Relaxed crystal structures

GeSi7 (I213), relaxed in r2SCAN:
{"group": "I2_13", "cell": {"a": 10.931}, "sites": [["Ge", "8a", 0.1251, 0.1251, 0.1251], ["Si", "8a", -0.0018, -0.0018, -0.0018], ["Si", "12b", 0.2542, 0, 0.25], ["Si", "12b", 0.7506, 0, 0.25], ["Si", "24c", 0.6251, 0.1239, 0.1259]]}

Ba2GeAs2 (P21/c), relaxed in r2SCAN:
{"group": "P2_1/c", "cell": {"a": 8.333, "b": 8.526, "c": 12.08, "beta": 128.98}, "sites": [["Ba", "4e", 0.0713, 0.3559, 0.2421], ["Ba", "4e", 0.6239, 0.2007, 0.2739], ["Ge", "4e", 0.1737, 0.0646, 1.0807], ["As", "4e", 0.396, 0.9047, 0.0079], ["As", "4e", 0.1427, 0.3359, 1.0022]]}
